Relaxed structures from a DFT study of the aqueous cleavage of the Si-O bond of Si(NHSiH3)2(OH)-OSiH3 (a cluster model of silicon oxynitride) by water (helped by H3PO4); 3 further explicit waters

They can include metastable forms and fragments. Learned potentials proposed many of the starting structures.

The reactants' complex (23 H, 2 N, 10 O, 1 P and 4 Si atoms, singlet), relaxed in B3LYP-D4 in a continuum of water:
40
pbc="F F F"
O 0.073 1.008 -1.527
Si 1.217 0.893 -0.388
N 0.421 0.078 1.025
Si 0.976 0.499 2.7
N 1.755 2.419 0.106
Si 3.368 2.994 0.428
O 2.453 -0.053 -0.786
Si 3.506 -1.315 -0.629
O -0.668 -1.101 -2.808
O -4.107 0.654 -0.696
P -3.115 1.404 0.311
O -2.15 2.291 -0.617
O -3.931 2.347 1.128
O -2.269 0.37 1.034
O -2.344 -2.28 0.688
O 0.36 -2.64 0.437
O -3.134 -1.602 -1.787
H -0.225 0.185 -2.049
H 0.481 -0.967 0.874
H 0.436 -0.549 3.588
H 2.452 0.497 2.687
H 0.424 1.829 3.014
H 1.029 3.138 0.157
H 3.339 3.875 1.62
H 4.232 1.82 0.682
H 3.923 3.767 -0.712
H 4.865 -0.814 -0.93
H 3.129 -2.376 -1.588
H 3.447 -1.829 0.759
H -1.592 -1.319 -2.525
H -0.711 -0.964 -3.766
H -3.74 -0.159 -1.145
H -1.393 1.801 -1.026
H -0.631 0.256 0.989
H -2.915 -2.729 1.329
H -2.381 -1.309 0.909
H 0.738 -3.22 1.114
H -0.618 -2.679 0.571
H -3.774 -2.167 -2.246
H -2.924 -2.051 -0.927

The products' complex (23 H, 2 N, 10 O, 1 P and 4 Si atoms, singlet), relaxed in B3LYP-D4 in a continuum of water:
40
pbc="F F F"
O -2.734 -1.148 1.774
Si -1.61 -1.399 0.641
N -1.639 -2.997 0.093
Si -1.461 -3.655 -1.513
N -0.005 -1.062 1.48
Si 1.541 -1.529 0.618
O 2.534 1.204 -1.926
Si 2.884 -0.026 -2.973
O -3.267 1.954 -0.28
O 0.292 1.37 -0.594
P 0.122 2.348 0.563
O -0.063 1.632 1.885
O 1.314 3.378 0.615
O -1.086 3.334 0.286
O -2.493 1.189 3.009
O 3.663 2.283 0.306
O -1.635 -0.359 -0.603
H -2.708 -0.286 2.289
H -1.87 -3.692 0.808
H -0.737 -4.946 -1.417
H -0.691 -2.697 -2.335
H -2.774 -3.903 -2.161
H -0.02 -1.516 2.405
H 1.225 -1.557 -0.817
H 1.894 -2.869 1.123
H 2.55 -0.512 0.965
H 1.646 -0.524 -3.623
H 3.818 0.509 -3.992
H 3.541 -1.156 -2.267
H -1.949 2.857 0.073
H -3.69 2.231 -1.107
H 1.646 1.243 -1.458
H 0.022 -0.018 1.702
H 2.239 2.964 0.561
H -2.385 1.119 3.969
H -1.605 1.462 2.663
H 3.432 1.814 -0.534
H 3.806 1.576 0.955
H -0.875 0.302 -0.708
H -2.871 1.079 -0.474

An intermediate (23 H, 2 N, 10 O, 1 P and 4 Si atoms, singlet), relaxed in B3LYP-D4 in a continuum of water:
40
pbc="F F F"
O 0.713 -2.415 0.6
Si 0.289 -0.837 0.794
N 1.587 -0.339 -0.558
Si 3.205 -1.122 -0.514
N -1.072 -1.289 2.175
Si -2.337 -0.032 2.458
O 1 0.126 1.902
Si 1.924 1.316 2.544
O -1.707 -3.672 0.542
O -2.317 -1.931 -1.41
P -1.615 -0.612 -1.534
O -2.725 0.505 -1.718
O -0.532 -0.505 -2.58
O -0.959 -0.214 -0.121
O 1.631 2.554 -0.756
O -1.857 2.959 -2.1
O 0.431 1.925 -3.144
H -0.013 -3.077 0.687
H 1.674 0.698 -0.551
H 3.573 -1.358 0.895
H 4.166 -0.19 -1.146
H 3.121 -2.38 -1.278
H -1.531 -2.173 1.907
H -1.719 1.298 2.311
H -2.835 -0.214 3.84
H -3.418 -0.262 1.485
H 1.194 2.603 2.467
H 3.203 1.423 1.801
H 2.201 0.978 3.959
H -1.621 3.399 -1.269
H -1.875 -4.598 0.314
H 1.128 -0.533 -1.466
H -2.391 1.449 -1.838
H -0.571 -1.502 3.046
H 0.76 1.996 -4.052
H 1.244 2.432 -1.654
H 0.932 2.99 -0.245
H -0.996 2.745 -2.535
H -1.999 -3.129 -0.239
H 0.112 0.989 -3.019

An intermediate (23 H, 2 N, 10 O, 1 P and 4 Si atoms, singlet), relaxed in B3LYP-D4 in a continuum of water:
40
pbc="F F F"
O -0.682 -1.355 -0.074
Si -0.989 0.261 0.154
N -1.82 0.914 1.513
Si -1.322 2.235 2.523
N -2.721 -0.04 -0.801
Si -3.434 1.426 -1.582
O -0.54 1.236 -1.096
Si 0.412 2.397 -1.755
O 2.259 -2.917 2.396
O 4.23 -1.726 -1.085
P 2.699 -1.261 -0.965
O 2.308 -1.337 -2.498
O 2.646 0.155 -0.441
O 1.88 -2.252 -0.172
O 1.087 -0.647 3.245
O -0.255 -1.855 -2.808
O 0.619 0.579 1.02
H 0.24 -1.686 0.077
H 1.515 -1.515 3.008
H -0.391 1.836 3.607
H -2.551 2.785 3.148
H -0.662 3.303 1.732
H -3.396 -0.493 -0.173
H -3.173 2.593 -0.72
H -2.819 1.56 -2.914
H -4.891 1.192 -1.703
H 1.322 2.986 -0.747
H 1.197 1.818 -2.869
H -0.472 3.463 -2.288
H 3.207 -2.955 2.594
H 2.201 -2.696 1.429
H 4.765 -1.506 -0.304
H 1.336 -1.554 -2.661
H -2.814 0.705 1.599
H 1.47 0.453 0.454
H 0.276 -0.876 3.723
H -0.535 -1.8 -1.867
H -0.433 -2.769 -3.078
H -2.546 -0.746 -1.526
H 0.775 0.091 1.902

An intermediate (23 H, 2 N, 10 O, 1 P and 4 Si atoms, singlet), relaxed in B3LYP-D4 in a continuum of water:
40
pbc="F F F"
O -1.025 -1.097 0.542
Si -0.981 0.574 0.6
N -1.75 1.463 1.862
Si -0.963 2.383 3.098
N -2.787 0.433 -0.381
Si -3.328 1.881 -1.295
O -0.451 1.368 -0.761
Si 0.471 2.604 -1.32
O 0.963 -2.24 1.998
O 4.195 -0.754 -1.672
P 2.808 -0.939 -0.925
O 1.825 -0.936 -2.129
O 2.647 0.374 -0.096
O 2.737 -2.174 -0.085
O 1.213 -4.337 -0.874
O -0.301 -2.253 -1.831
O 0.617 0.671 1.359
H -0.327 -1.554 1.078
H 1.662 -4.864 -1.552
H -0.037 3.411 2.557
H -0.195 1.549 4.058
H -2.035 3.08 3.857
H -3.501 0.112 0.283
H -2.962 3.087 -0.528
H -2.679 1.85 -2.619
H -4.8 1.807 -1.446
H 1.334 3.165 -0.254
H 1.307 2.127 -2.445
H -0.424 3.679 -1.816
H 0.812 -3.163 2.249
H 1.657 -2.267 1.297
H 4.968 -0.675 -1.086
H 0.931 -1.472 -2.017
H -2.765 1.547 1.865
H 1.806 0.469 0.519
H 1.862 -3.641 -0.615
H -0.676 -1.867 -1.001
H 0.091 -3.116 -1.549
H -2.677 -0.355 -1.03
H 0.756 0.07 2.107

An intermediate (23 H, 2 N, 10 O, 1 P and 4 Si atoms, singlet), relaxed in B3LYP-D4 in a continuum of water:
40
pbc="F F F"
O -0.989 0.028 -1.232
Si 0.084 -0.957 -0.417
N 0.53 -2.467 -1.124
Si 0.393 -3.009 -2.764
N -1.477 -1.675 0.546
Si -2.988 -1.959 -0.395
O 1.511 -0.056 -1.341
Si 3.045 -0.706 -1.594
O -2.053 2.044 0.422
O 1.382 2.37 -1.098
P 1.379 2.911 0.32
O 1.758 1.906 1.378
O 2.394 4.145 0.302
O -0.003 3.601 0.649
O 0.269 1.496 3.63
O -1.986 0.388 2.59
O 0.733 -0.564 1.039
H -0.643 0.523 -1.989
H 0.578 -3.234 -0.447
H -0.801 -3.868 -2.974
H 1.581 -3.806 -3.161
H 0.281 -1.813 -3.631
H -1.678 -1.005 1.316
H -2.636 -2.432 -1.746
H -3.739 -0.691 -0.426
H -3.76 -3 0.32
H 3.477 -1.478 -0.411
H 3.034 -1.558 -2.8
H 3.933 0.459 -1.805
H -0.818 2.983 0.584
H -1.773 1.389 -0.253
H 1.468 1.037 -1.262
H -1.188 -2.534 1.029
H 2.557 4.55 1.171
H 0.097 2.343 4.068
H 0.815 1.721 2.835
H -2.693 0.374 3.253
H -2.13 1.501 1.245
H 1.245 0.276 1.128
H -1.189 0.769 3.044
